Relaxed point defects in RbAuSnSe3 (P4cc)

Each is one defect in a periodic cell, named by the atoms that it adds and removes. Nearby atoms may have rearranged, and its site needn't be the most stable one. Unless it was free, the lattice is the bulk crystal's, which may come from another functional.

Se in place of one Rb atom (Au16Rb15Se49Sn16, charge +3), loosely relaxed in r2SCAN+rVV10:
96
Lattice="8.4687 8.4687 0 -8.4687 8.4687 0 0 0 19.9751" pbc="T T T"
Sn -0.01 4.255 0.274
Sn -4.259 8.462 0.283
Sn 4.242 8.451 0.276
Sn -0.016 12.689 0.281
Rb 4.221 4.224 0.89
Rb 4.219 12.691 1.218
Se 1.303 2.731 1.958
Se 2.721 7.145 1.964
Se -2.738 9.778 1.965
Se -1.332 14.207 1.963
Se -1.183 5.643 2.171
Se -5.646 7.291 2.177
Se 5.627 9.633 2.17
Se 1.157 11.3 2.177
Sn 0.135 4.116 3.784
Sn 4.101 8.318 3.788
Sn -4.116 8.604 3.791
Sn -0.154 12.834 3.791
Rb -0.007 0.013 4.024
Rb -0.008 8.471 4.038
Se 1.889 5.579 5.058
Se 5.58 6.577 5.068
Se -5.576 10.356 5.067
Se -1.887 11.359 5.082
Se -4.227 12.701 5.212
Se -1.338 2.775 5.337
Se -2.773 7.124 5.335
Se 2.763 9.791 5.345
Se 1.321 14.188 5.334
Rb 4.219 12.706 6.787
Au 0.331 2.713 7.129
Au 0.48 5.613 7.054
Au 5.619 7.995 7.058
Au 2.708 8.119 7.135
Au -2.718 8.783 7.134
Au -5.618 8.939 7.058
Au -0.455 11.354 7.063
Au -0.342 14.262 7.132
Se -1.328 5.664 8.741
Se 5.669 9.804 8.743
Se 1.349 11.295 8.748
Se -5.663 7.137 8.753
Se 1.769 2.825 9.077
Se 2.835 6.693 9.087
Se -2.815 10.233 9.072
Se -1.759 14.127 9.093
Rb 0.007 0.008 10.144
Rb 0.015 8.477 10.118
Sn 0.077 4.254 10.339
Sn 4.263 8.394 10.34
Sn -4.246 8.548 10.341
Sn -0.063 12.697 10.347
Rb -4.231 4.237 10.801
Rb -4.225 12.698 11.106
Se -1.308 2.844 12.021
Se -2.832 7.161 12.014
Se 2.852 9.778 12.02
Se 1.32 14.097 12.036
Se 1.284 5.658 12.152
Se 5.671 7.193 12.153
Se -5.65 9.745 12.159
Se -1.266 11.278 12.151
Sn -0.054 4.216 13.861
Sn -4.205 8.403 13.862
Sn 4.22 8.52 13.86
Sn 0.061 12.722 13.871
Rb -8.462 8.47 13.992
Rb 0.009 8.465 13.974
Se -1.612 5.716 15.174
Se -5.706 6.844 15.173
Se 2.744 6.991 15.246
Se 5.713 10.071 15.187
Se 1.606 11.217 15.196
Se 1.447 2.741 15.28
Se -2.723 9.906 15.268
Se -1.45 14.202 15.276
Rb -4.229 12.685 16.76
Rb 4.234 12.701 16.902
Au -0.015 5.764 17.013
Au -5.733 8.44 17.01
Au 5.721 8.46 17.014
Au 0.001 11.174 17.026
Au -0.154 2.744 17.118
Au -2.73 8.314 17.116
Au 2.742 8.576 17.098
Au 0.143 14.2 17.122
Se 1.579 5.667 18.865
Se 5.657 6.866 18.865
Se -5.668 10.04 18.857
Se -1.598 11.271 18.872
Se -1.698 2.838 19.011
Se -2.844 6.776 19.014
Se 2.833 10.129 18.989
Se 1.681 14.097 19.02
Rb -0.007 8.47 19.925
Rb 8.46 8.468 19.914

Se in place of one Rb atom (Au16Rb15Se49Sn16, charge -1), loosely relaxed in r2SCAN+rVV10:
96
Lattice="8.4687 8.4687 0 -8.4687 8.4687 0 0 0 19.9751" pbc="T T T"
Rb -0.03 8.508 0.104
Sn 0.01 4.271 0.293
Sn -4.254 8.507 0.3
Sn 4.191 8.476 0.257
Sn 0.051 12.719 0.252
Rb -4.203 4.242 0.818
Se -5.758 7.117 1.917
Se -1.314 5.688 2.031
Se 5.626 9.777 2.001
Se 1.381 11.299 1.978
Se -1.13 14.172 2.035
Se 1.228 2.838 2.092
Se 2.736 7.306 2.061
Se -2.935 9.696 2.198
Rb 4.278 4.38 2.846
Sn -0.08 4.286 3.847
Sn -4.372 8.209 3.829
Sn 4.201 8.567 3.823
Sn 0.247 12.787 3.81
Rb 8.323 8.467 3.914
Rb -0.061 8.543 4.095
Se -1.653 2.77 5.135
Se 2.736 10.151 5.144
Se 1.773 14.365 5.126
Se 1.491 5.7 5.219
Se -2.758 6.785 5.18
Se 5.575 6.927 5.177
Se -1.427 11.466 5.187
Se -5.917 9.781 5.361
Se -4.307 11.399 5.84
Au -0.094 2.698 7.003
Au -2.767 8.385 7.002
Au 5.725 8.508 7.025
Au 2.659 8.571 6.994
Au 0.128 11.316 7.048
Rb 4.235 12.687 6.97
Au 0.19 14.408 6.989
Au -0.094 5.759 7.065
Au -5.848 8.22 7.231
Se 1.509 2.772 8.835
Se 2.753 6.953 8.807
Se -1.442 14.243 8.8
Se -2.781 9.923 8.885
Se 5.704 10.046 8.931
Se -1.611 5.67 8.981
Se 1.629 11.299 8.981
Se -5.629 6.748 9.156
Rb 0.016 8.48 10.061
Rb -8.431 8.495 10.15
Sn 4.203 8.462 10.24
Sn -0.003 4.191 10.278
Rb -4.207 12.706 10.302
Sn 0.034 12.795 10.275
Sn -4.15 8.421 10.368
Rb -4.196 4.195 11.091
Se 1.37 5.605 11.989
Se 5.61 7.12 11.979
Se -1.346 11.364 11.972
Se -1.237 2.803 12.113
Se 2.821 9.719 12.062
Se -5.555 9.818 12.053
Se 1.28 14.129 12.135
Se -2.779 7.169 12.178
Sn 0.093 4.261 13.819
Sn 4.245 8.392 13.795
Sn -0.086 12.696 13.824
Sn -4.209 8.537 13.882
Rb 0.019 8.478 13.935
Rb -8.449 8.47 14.015
Se 1.611 2.773 15.191
Se -1.475 5.723 15.177
Se 2.754 6.862 15.152
Se -5.689 6.979 15.223
Se 5.705 9.962 15.151
Se -2.709 10.086 15.203
Se 1.478 11.229 15.179
Se -1.635 14.185 15.163
Rb -4.208 4.222 16.773
Au 0.002 2.735 17.017
Rb 4.235 4.252 17.013
Au 5.747 8.421 17.041
Au -2.649 8.488 17.038
Au 2.672 8.474 16.974
Au -0.017 14.245 16.981
Au 0.064 5.821 17.063
Au -5.759 8.556 17.081
Au -0.067 11.153 17.068
Se 2.762 10.055 18.832
Se 1.603 14.15 18.799
Se -1.572 2.834 18.878
Se 1.607 5.72 18.948
Se -2.793 6.926 18.902
Se 5.64 6.87 18.922
Se -5.666 10.126 18.944
Se -1.608 11.291 18.961
Rb -0.012 0.014 19.92

Se in place of one Rb atom (Au16Rb15Se49Sn16, charge -3), relaxed in r2SCAN+rVV10:
96
Lattice="8.4687 8.4687 0 -8.4687 8.4687 0 0 0 19.9751" pbc="T T T"
Rb -0.045 8.468 -0.002
Rb 8.415 8.478 0.033
Sn -0.051 4.235 0.294
Sn -4.267 8.45 0.255
Sn 4.183 8.44 0.408
Sn -0.055 12.738 0.389
Rb 4.191 12.668 0.918
Rb 4.172 4.224 1.228
Se -1.372 5.691 1.991
Se -5.703 7.169 2.001
Se -2.826 9.68 2.033
Se 1.16 2.844 2.12
Se 5.635 9.757 2.115
Se 1.239 11.295 2.119
Se 2.777 7.232 2.226
Se -1.276 14.161 2.183
Sn -4.251 8.39 3.809
Sn -0.162 4.314 3.863
Sn 4.27 8.501 3.977
Rb -0.075 8.559 4.041
Sn 0.001 12.717 3.957
Rb 0.053 0.062 4.096
Se -2.767 6.797 5.083
Se -1.625 2.758 5.226
Se -5.557 10.016 5.179
Se 1.628 14.214 5.194
Se 1.325 5.78 5.257
Se 5.777 6.97 5.303
Se 2.718 10.007 5.307
Se -1.602 11.331 5.319
Au 0.217 2.806 6.879
Rb -4.229 4.254 6.945
Au 2.796 8.148 6.918
Au -2.591 8.316 6.995
Au -5.671 8.435 7.042
Au -0.293 5.779 7.111
Au 5.835 8.631 7.117
Au 0.044 11.2 7.114
Au 0.098 14.284 7.094
Se 3.801 4.235 7.4
Se 2.087 2.978 8.449
Se 3.23 6.367 8.531
Se -5.683 6.877 8.928
Se -2.563 9.875 8.879
Se -1.798 5.682 9.028
Se 5.707 10.222 8.964
Se 1.639 11.235 8.968
Se -1.461 14.18 8.959
Rb 0.299 8.183 9.805
Rb 0.028 0.142 9.953
Sn -0.272 3.777 10.137
Sn -4.073 8.368 10.227
Sn 3.976 8.605 10.161
Sn 0.075 12.718 10.32
Rb -4.186 12.743 10.929
Rb 4.205 12.729 10.95
Se 1.157 5.487 11.89
Se -5.561 9.727 11.932
Se 5.614 7.345 11.974
Se -1.238 11.276 12.046
Se -2.781 7.124 12.12
Se 1.313 14.11 12.146
Se 2.807 9.978 12.282
Se -1.633 2.779 12.392
Sn -0.087 4.255 13.738
Rb 0.064 8.424 13.809
Sn -4.23 8.478 13.783
Sn 4.288 8.558 13.801
Rb -0.015 0.047 13.866
Sn -0.008 12.666 13.872
Se 1.525 2.828 15.129
Se -2.743 10.033 15.137
Se -1.478 5.797 15.248
Se -5.75 6.989 15.181
Se 2.804 6.971 15.159
Se -1.538 14.214 15.18
Se 1.415 11.143 15.333
Se 5.802 9.871 15.408
Rb 4.234 12.678 16.725
Rb 4.201 4.262 16.827
Au -0.039 2.732 16.996
Au -2.715 8.458 16.993
Au -5.804 8.56 17.036
Au 0.102 5.81 17.093
Au 2.719 8.496 17.055
Au 0.001 14.245 17.063
Au 5.739 8.261 17.214
Au -0.175 11.189 17.163
Se -2.841 6.867 18.841
Se -1.613 2.793 18.874
Se -5.696 10.098 18.93
Se 1.549 14.119 18.944
Se 1.628 5.653 18.996
Se 2.784 10.026 18.966
Se -1.714 11.336 19.044
Se 5.581 6.74 19.115

Se in place of one Rb atom (Au16Rb15Se49Sn16, charge +2, atomic moments summing to 0.8 μB), loosely relaxed in r2SCAN+rVV10:
96
Lattice="8.4687 8.4687 0 -8.4687 8.4687 0 0 0 19.9751" pbc="T T T"
Sn -0.003 4.247 0.27
Sn -4.249 8.47 0.276
Sn 4.236 8.452 0.273
Sn -0.015 12.694 0.277
Rb 4.223 4.225 0.91
Rb 4.222 12.694 1.192
Se 1.301 2.728 1.968
Se 2.718 7.151 1.971
Se -2.736 9.777 1.977
Se -1.326 14.207 1.97
Se -1.18 5.637 2.166
Se -5.644 7.293 2.168
Se 5.623 9.635 2.168
Se 1.159 11.304 2.174
Sn 0.134 4.117 3.794
Sn 4.103 8.32 3.798
Sn -4.12 8.6 3.799
Sn -0.152 12.83 3.8
Rb -0.009 8.467 4.047
Rb 8.456 8.476 4.031
Se 1.875 5.581 5.081
Se 5.58 6.59 5.086
Se -5.585 10.339 5.089
Se -1.872 11.349 5.099
Se -4.231 12.694 5.234
Se -1.361 2.769 5.324
Se -2.771 7.095 5.317
Se 2.757 9.814 5.33
Se 1.345 14.189 5.319
Rb 4.218 12.704 6.793
Au 0.291 2.691 7.126
Au 0.441 5.628 7.061
Au 5.635 8.033 7.059
Au 2.684 8.16 7.131
Au -2.692 8.735 7.127
Au -5.636 8.899 7.064
Au -0.417 11.333 7.063
Au -0.299 14.283 7.128
Se -1.353 5.667 8.76
Se -5.668 7.109 8.767
Se 5.672 9.828 8.756
Se 1.373 11.29 8.761
Se 1.746 2.814 9.063
Se 2.822 6.716 9.072
Se -2.803 10.205 9.051
Se -1.737 14.139 9.075
Rb 0.007 0.008 10.142
Rb 0.015 8.476 10.12
Sn 0.072 4.25 10.337
Sn 4.258 8.4 10.335
Sn -4.241 8.538 10.334
Sn -0.058 12.7 10.338
Rb -4.228 4.237 10.785
Rb -4.224 12.697 11.056
Se -1.312 2.849 12.028
Se -2.839 7.156 12.024
Se 2.857 9.784 12.026
Se 1.324 14.093 12.037
Se 1.283 5.652 12.148
Se 5.663 7.193 12.148
Se -5.645 9.745 12.149
Se -1.264 11.284 12.142
Sn -0.052 4.219 13.873
Sn -4.212 8.408 13.873
Sn 4.223 8.52 13.872
Sn 0.06 12.717 13.876
Rb -8.463 8.468 13.984
Rb 0.007 8.466 13.972
Se -1.601 5.728 15.184
Se -5.722 6.863 15.19
Se 2.737 6.996 15.249
Se 5.729 10.061 15.196
Se 1.598 11.205 15.198
Se 1.459 2.732 15.26
Se -2.722 9.918 15.26
Se -1.462 14.202 15.255
Rb -4.233 12.688 16.761
Rb 4.235 12.7 16.887
Au -0.005 5.782 17.023
Au -5.77 8.458 17.029
Au 5.763 8.457 17.03
Au -0.005 11.158 17.032
Au -0.135 2.704 17.105
Au -2.698 8.327 17.108
Au 2.706 8.582 17.1
Au 0.123 14.233 17.107
Se 1.587 5.664 18.871
Se 5.656 6.862 18.876
Se -5.668 10.055 18.874
Se -1.6 11.272 18.878
Se -1.682 2.829 18.997
Se -2.834 6.787 19.003
Se 2.823 10.131 18.992
Se 1.667 14.106 19.001
Rb -0.007 8.469 19.918
Rb 8.459 8.467 19.911

Se in place of one Rb atom (Au16Rb15Se49Sn16, charge -2, atomic moments summing to 0.7 μB), loosely relaxed in r2SCAN+rVV10:
96
Lattice="8.4687 8.4687 0 -8.4687 8.4687 0 0 0 19.9751" pbc="T T T"
Rb -0.026 8.51 0.085
Sn 0.036 12.735 0.238
Sn 0.035 4.282 0.306
Sn -4.217 8.516 0.322
Sn 4.227 8.478 0.253
Rb -4.203 4.283 0.851
Se -5.704 7.144 1.892
Se -1.3 5.711 2.011
Se 5.657 9.785 1.994
Se 1.372 11.321 1.96
Se -1.14 14.174 2.036
Se 1.244 2.872 2.116
Se 2.79 7.287 2.058
Se -2.803 9.726 2.069
Rb 4.296 4.316 2.948
Sn 4.24 8.569 3.815
Sn 0.219 12.777 3.82
Rb -0.011 0.03 3.913
Sn -0.105 4.321 3.859
Sn -4.389 8.417 3.923
Rb -0.088 8.547 4.075
Se -1.673 2.77 5.112
Se -2.746 6.724 5.096
Se 2.75 10.137 5.131
Se 1.764 14.347 5.125
Se 1.47 5.721 5.241
Se 5.655 6.959 5.164
Se -1.487 11.458 5.189
Se -6.131 10.128 5.674
Se -4.319 11.552 6.056
Rb -4.207 4.234 6.927
Au -0.151 2.725 7.023
Au -2.76 8.279 6.959
Au 2.684 8.547 6.972
Au 5.759 8.524 7.029
Au 0.093 11.285 7.032
Au 0.175 14.382 6.976
Au -0.107 5.753 7.102
Au -5.882 8.345 7.302
Se 2.754 6.927 8.787
Se -1.455 14.223 8.791
Se 1.423 2.776 8.903
Se -2.764 9.829 8.852
Se 5.698 10.047 8.944
Se 1.625 11.277 8.943
Se -1.64 5.669 9.014
Se -5.619 6.706 9.104
Rb -8.435 8.46 10.142
Rb 0.029 8.45 10.053
Sn 4.199 8.436 10.225
Rb -4.218 12.64 10.185
Sn 0.029 12.764 10.24
Sn -0.043 4.214 10.336
Sn -4.14 8.353 10.344
Rb 4.242 12.637 11.074
Se -1.338 11.332 11.945
Se 1.358 5.604 12.038
Se 5.594 7.089 11.974
Se -5.555 9.766 12.02
Se 2.805 9.685 12.054
Se 1.264 14.102 12.106
Se -1.268 2.816 12.162
Se -2.789 7.124 12.19
Sn 4.234 8.368 13.787
Sn -0.097 12.674 13.799
Sn 0.086 4.25 13.86
Sn -4.218 8.514 13.872
Rb 0.004 8.462 13.95
Rb 0.01 16.918 14.017
Se 5.686 9.961 15.126
Se 1.501 11.221 15.129
Se -1.672 14.155 15.114
Se 1.614 2.747 15.2
Se -1.48 5.72 15.208
Se 2.75 6.855 15.172
Se -5.702 6.968 15.224
Se -2.726 10.088 15.177
Rb -4.215 4.224 16.793
Au -0.055 14.221 16.935
Au 0.008 2.714 17.03
Rb 4.24 4.246 17.022
Au 5.762 8.434 17.022
Au -2.656 8.493 17.018
Au 2.679 8.474 16.988
Au -0.035 11.158 17.025
Au 0.08 5.815 17.076
Au -5.753 8.557 17.079
Se 2.782 10.058 18.84
Se 1.567 14.158 18.75
Se -1.552 2.837 18.897
Se 1.637 5.717 18.944
Se -2.793 6.921 18.87
Se 5.679 6.886 18.901
Se -5.624 10.135 18.927
Se -1.581 11.293 18.902
Rb -8.422 8.489 19.952

Se in place of one Au atom (Au15Rb16Se49Sn16, charge +1), loosely relaxed in r2SCAN+rVV10:
96
Lattice="8.4687 8.4687 0 -8.4687 8.4687 0 0 0 19.9751" pbc="T T T"
Rb -8.424 8.461 0.007
Rb 0.043 8.483 0.05
Sn 0.071 4.238 0.239
Sn -4.187 8.494 0.302
Sn 4.284 8.486 0.294
Sn 0.06 12.713 0.326
Rb -4.131 12.748 0.923
Rb -4.164 4.278 0.997
Se 1.42 2.832 1.999
Se -1.141 5.644 2.085
Se -5.611 7.232 2.081
Se 2.881 7.197 2.084
Se -2.756 9.771 2.063
Se 5.702 9.775 2.067
Se 1.347 11.329 2.116
Se -1.21 14.166 2.079
Sn 0.301 4.317 3.784
Sn -4.181 8.516 3.841
Sn 4.297 8.49 3.836
Rb 0.072 0.128 3.94
Sn 0.056 12.761 3.869
Rb 0.05 8.503 3.975
Se -1.562 3.088 5.078
Se -2.72 6.967 5.209
Se 5.848 7.024 5.221
Se -5.629 10.104 5.18
Se -1.478 11.244 5.195
Se 1.529 14.294 5.245
Se 1.639 5.801 5.328
Se 2.822 9.974 5.261
Rb -4.1 12.725 6.856
Rb 4.137 12.746 6.897
Se -0.635 1.958 7.025
Au -0.104 5.838 7.027
Au -5.749 8.512 7.029
Au 2.806 8.337 7.074
Au -2.696 8.545 7.066
Au 5.753 8.567 7.118
Au 0.075 11.191 7.07
Au -0.048 14.27 7.104
Se 1.227 2.767 8.488
Se -1.745 5.684 8.829
Se 2.777 6.757 8.936
Se -5.747 6.917 8.884
Se -2.844 10.087 8.953
Se 1.598 11.256 8.973
Se -1.613 14.129 8.977
Se 5.475 9.973 9.113
Rb -0.045 8.44 9.985
Sn -0.189 4.185 10.153
Rb -0.05 16.877 10.211
Sn -4.271 8.447 10.274
Sn -0.019 12.677 10.326
Sn 4.1 8.323 10.446
Rb -4.234 12.634 11.022
Rb 4.135 12.666 11.064
Se 1.2 5.548 11.882
Se -1.338 2.753 11.997
Se -2.855 7.167 12.038
Se -5.701 9.713 12.042
Se -1.284 11.247 12.087
Se 1.228 14.11 12.106
Se 5.564 7.098 12.194
Se 2.704 9.656 12.159
Sn -0.032 4.185 13.747
Sn -4.256 8.449 13.829
Sn -0.025 12.661 13.881
Rb -0.036 8.425 13.974
Sn 4.157 8.427 13.953
Rb 8.423 8.442 14.062
Se 1.544 2.751 15.112
Se -1.566 5.66 15.116
Se -5.735 6.928 15.21
Se -2.762 9.995 15.168
Se 5.671 10.035 15.186
Se 1.547 11.186 15.206
Se -1.555 14.144 15.247
Se 2.664 6.89 15.299
Rb -4.233 12.652 16.849
Rb -4.231 4.25 16.864
Au -0.006 2.707 16.995
Au 0.026 5.751 16.966
Au -2.682 8.428 17.032
Au 5.773 8.462 17.042
Au -5.757 8.521 17.054
Au 2.663 8.52 17.113
Au -0.013 11.138 17.074
Au 0.058 14.211 17.071
Se 1.609 5.707 18.837
Se -1.545 2.799 18.894
Se -2.764 6.883 18.92
Se 5.703 6.887 18.9
Se -5.63 10.089 18.92
Se 1.648 14.134 18.921
Se 2.842 10.108 18.957
Se -1.555 11.279 18.956

Se in place of one Au atom (Au15Rb16Se49Sn16, charge +3), loosely relaxed in r2SCAN+rVV10:
96
Lattice="8.4687 8.4687 0 -8.4687 8.4687 0 0 0 19.9751" pbc="T T T"
Rb 0.077 8.487 0.181
Sn 4.282 8.458 0.227
Sn 0.068 4.278 0.295
Sn -4.096 8.508 0.29
Sn 0.093 12.662 0.301
Rb -4.143 4.259 0.94
Rb -4.102 12.738 0.885
Se 5.772 9.772 1.942
Se 1.465 2.854 2.007
Se -5.533 7.187 2.02
Se -1.209 14.136 2.02
Se 2.938 7.188 2.099
Se -2.712 9.777 2.093
Se 1.384 11.331 2.144
Se -1.164 5.612 2.203
Rb -8.306 8.51 3.54
Sn 4.427 8.503 3.734
Sn 0.346 4.281 3.827
Sn -4.158 8.476 3.803
Sn 0.046 12.774 3.841
Rb 0.12 8.496 4.077
Se -5.626 10.087 5.127
Se -1.421 2.879 5.228
Se 3.012 10.027 5.199
Se -1.476 11.247 5.173
Se 1.455 14.35 5.247
Se -2.725 6.975 5.253
Se 5.987 7.188 5.277
Se 1.646 5.731 5.429
Se -0.301 1.487 6.776
Rb -4.039 12.736 6.828
Rb 4.026 12.83 6.878
Au 3.126 8.426 7.035
Au -5.781 8.538 7.011
Au -0.134 5.729 7.084
Au -2.826 8.555 7.107
Au 5.795 8.832 7.143
Au 0.055 11.226 7.059
Au -0.118 14.278 7.113
Se 0.984 2.578 8.521
Se -1.861 5.656 8.797
Se 2.899 6.852 8.887
Se -5.863 6.974 8.905
Se -2.968 10.109 8.979
Se 1.557 11.271 8.972
Se -1.651 14.143 9.007
Se 5.464 10.171 9.175
Rb -0.093 8.413 9.917
Sn -0.461 4.08 10.19
Sn -4.367 8.464 10.325
Rb 8.326 8.379 10.393
Sn -0.053 12.686 10.354
Sn 4.144 8.397 10.478
Rb 4.03 12.743 11.134
Rb -4.253 12.658 11.151
Se 1.102 5.469 11.745
Se -2.899 7.196 12.042
Se -1.494 2.725 12.125
Se -5.771 9.729 12.097
Se 2.681 9.691 12.129
Se -1.309 11.219 12.08
Se 5.557 7.149 12.225
Se 1.163 14.118 12.153
Sn -0.053 4.209 13.741
Rb -0.059 8.437 13.902
Sn -4.284 8.466 13.858
Sn -0.067 12.619 13.901
Sn 4.113 8.48 13.963
Rb 8.4 8.432 14.207
Se 1.546 2.8 15.095
Se -1.529 5.711 15.136
Se 2.63 6.891 15.244
Se -2.768 10.008 15.174
Se 5.628 10.083 15.199
Se 1.552 11.162 15.191
Se -5.732 6.937 15.255
Se -1.586 14.098 15.273
Rb -4.214 4.277 16.86
Rb -4.264 12.664 16.855
Au 0.021 2.824 16.996
Au 0.053 5.786 16.999
Au -2.625 8.44 17.033
Au 5.708 8.468 17.012
Au -5.682 8.547 17.082
Au 2.598 8.507 17.077
Au 0.001 11.052 17.064
Au 0.068 14.122 17.063
Se 5.686 6.854 18.837
Se -1.518 2.856 18.896
Se 1.611 5.738 18.897
Se -2.675 6.89 18.921
Se -5.561 10.112 18.948
Se 2.817 10.081 18.932
Se 1.68 14.074 18.896
Se -1.529 11.222 18.953
Rb -8.402 8.437 19.731

Se in place of one Au atom (Au15Rb16Se49Sn16, charge -1), relaxed in r2SCAN+rVV10:
96
Lattice="8.4687 8.4687 0 -8.4687 8.4687 0 0 0 19.9751" pbc="T T T"
Rb 0.007 8.467 0.017
Rb -8.463 8.472 0.078
Sn -0.002 4.232 0.28
Sn -4.229 8.476 0.321
Sn 4.242 8.47 0.301
Sn -0.004 12.702 0.315
Rb -4.239 4.247 1.027
Rb 4.215 4.235 1.02
Se -1.267 5.696 2.013
Se 1.237 2.813 2.068
Se -5.651 7.224 2.091
Se 2.797 7.208 2.066
Se 5.651 9.739 2.082
Se -2.791 9.753 2.065
Se 1.266 11.281 2.086
Se -1.274 14.123 2.084
Sn -0.073 4.242 3.828
Sn -4.219 8.506 3.883
Sn 4.224 8.463 3.855
Sn -0.005 12.704 3.868
Rb 0.002 8.466 4.018
Rb 8.428 8.497 4.109
Se -1.751 2.777 5.01
Se 1.488 5.685 5.186
Se 5.662 6.845 5.166
Se -2.741 6.911 5.189
Se -5.77 9.988 5.234
Se 2.76 10.006 5.229
Se -1.558 11.224 5.217
Se 1.554 14.181 5.208
Rb -4.192 4.245 6.9
Rb 4.151 4.212 6.886
Se -0.11 2.579 6.962
Au 5.784 8.418 7.023
Au -2.692 8.489 7.049
Au -0.071 5.604 7.066
Au -5.765 8.388 7.071
Au 2.704 8.412 7.075
Au 0.036 11.162 7.06
Au -0.03 14.245 7.06
Se 5.75 10.037 8.857
Se -2.791 10.064 8.916
Se 1.609 11.264 8.926
Se -1.594 14.132 8.931
Se 1.704 2.808 9.03
Se -1.586 5.646 8.988
Se -5.626 6.841 8.954
Se 2.803 6.855 8.953
Rb -8.433 8.494 9.944
Rb 0.005 8.446 9.991
Sn 0.057 4.211 10.288
Sn -4.23 8.487 10.294
Sn 4.227 8.528 10.253
Sn 0.011 12.702 10.284
Rb -4.192 4.22 10.967
Rb 4.239 4.275 11.006
Se 5.652 7.243 12.049
Se -1.251 2.803 12.069
Se 1.264 5.671 12.095
Se -2.82 7.206 12.073
Se -5.647 9.762 12.063
Se 2.789 9.766 12.076
Se -1.268 11.285 12.055
Se 1.288 14.111 12.061
Sn -0.004 4.232 13.844
Sn -4.253 8.476 13.845
Sn 4.225 8.488 13.821
Sn 0.004 12.701 13.837
Rb 8.459 8.473 13.936
Rb -0.011 8.462 13.966
Se 1.544 2.744 15.198
Se -1.555 5.711 15.202
Se -5.737 6.924 15.202
Se 2.753 6.939 15.192
Se -2.754 10.02 15.193
Se 5.716 10.009 15.203
Se 1.534 11.208 15.197
Se -1.538 14.191 15.188
Rb 4.238 4.24 16.85
Rb 4.222 12.701 16.855
Au -0.044 2.679 17.045
Au 0.041 5.765 17.042
Au -2.705 8.436 17.042
Au 5.773 8.416 17.045
Au 2.7 8.519 17.045
Au 0.037 14.236 17.048
Au -5.781 8.504 17.055
Au -0.045 11.17 17.052
Se -1.612 2.793 18.912
Se 1.615 5.654 18.903
Se -2.816 6.874 18.911
Se 5.673 6.856 18.92
Se -5.66 10.07 18.923
Se 2.806 10.077 18.92
Se -1.604 11.274 18.926
Se 1.593 14.135 18.927

Se in place of one Au atom (Au15Rb16Se49Sn16, charge +2, atomic moments summing to 0.7 μB), loosely relaxed in r2SCAN+rVV10:
96
Lattice="8.4687 8.4687 0 -8.4687 8.4687 0 0 0 19.9751" pbc="T T T"
Rb 0.082 8.477 0.16
Sn 0.067 4.261 0.287
Sn -4.102 8.502 0.287
Sn 4.297 8.464 0.254
Sn 0.096 12.671 0.305
Rb -4.102 12.733 0.904
Rb -4.141 4.266 0.958
Se 1.449 2.839 2.018
Se -5.54 7.203 2.037
Se 5.763 9.768 1.993
Se -1.195 14.147 2.029
Se 2.943 7.188 2.108
Se -2.705 9.768 2.085
Se 1.381 11.332 2.14
Se -1.161 5.614 2.184
Rb -8.319 8.524 3.647
Sn 0.323 4.277 3.828
Sn -4.143 8.48 3.815
Sn 4.403 8.5 3.786
Sn 0.051 12.771 3.85
Rb 0.109 8.495 4.07
Se -5.606 10.082 5.136
Se -2.712 6.96 5.25
Se 2.956 10.026 5.205
Se -1.489 11.248 5.166
Se 1.476 14.333 5.249
Se -1.443 2.934 5.26
Se 5.96 7.125 5.266
Se 1.644 5.74 5.398
Se -0.31 1.602 6.843
Rb -4.063 12.735 6.836
Rb 4.043 12.801 6.89
Au 3.005 8.419 7.04
Au -5.767 8.521 7.009
Au -0.115 5.743 7.077
Au -2.781 8.555 7.094
Au 5.783 8.745 7.128
Au 0.041 11.214 7.054
Au -0.102 14.275 7.111
Se 1.103 2.667 8.55
Se -1.827 5.642 8.806
Se 2.842 6.833 8.891
Se -5.847 6.959 8.899
Se -2.94 10.108 8.967
Se 1.544 11.268 8.967
Se -1.653 14.145 8.992
Se 5.455 10.132 9.132
Rb -0.094 8.416 9.917
Sn -0.381 4.107 10.201
Rb 8.328 8.399 10.328
Sn -4.356 8.467 10.3
Sn -0.063 12.687 10.341
Sn 4.128 8.389 10.436
Rb 4.196 4.198 11.085
Rb 4.046 12.725 11.092
Se 1.116 5.502 11.806
Se -2.907 7.192 12.03
Se -1.47 2.735 12.101
Se -5.758 9.734 12.076
Se 2.678 9.686 12.11
Se -1.327 11.235 12.075
Se 1.168 14.118 12.13
Se 5.548 7.145 12.192
Sn -0.063 4.2 13.765
Sn -4.283 8.471 13.849
Rb -0.063 8.429 13.897
Sn 4.114 8.472 13.937
Sn -0.067 12.63 13.889
Rb 8.396 8.43 14.169
Se 1.531 2.773 15.109
Se -1.544 5.707 15.15
Se -5.736 6.942 15.241
Se -2.765 10.011 15.165
Se 5.628 10.069 15.181
Se 1.544 11.164 15.175
Se 2.632 6.914 15.256
Se -1.579 14.111 15.269
Rb 4.2 4.2 16.846
Rb -4.224 4.264 16.859
Au 0.002 2.762 17.008
Au 0.043 5.787 17.008
Au -2.621 8.438 17.021
Au 5.728 8.47 17.012
Au -5.701 8.545 17.077
Au 2.62 8.526 17.093
Au 0.007 11.07 17.06
Au 0.071 14.145 17.065
Se -1.53 2.83 18.912
Se 1.613 5.72 18.894
Se -2.679 6.891 18.914
Se 5.7 6.869 18.85
Se -5.564 10.107 18.946
Se 1.681 14.09 18.903
Se 2.833 10.09 18.955
Se -1.522 11.228 18.953
Rb -8.39 8.443 19.801
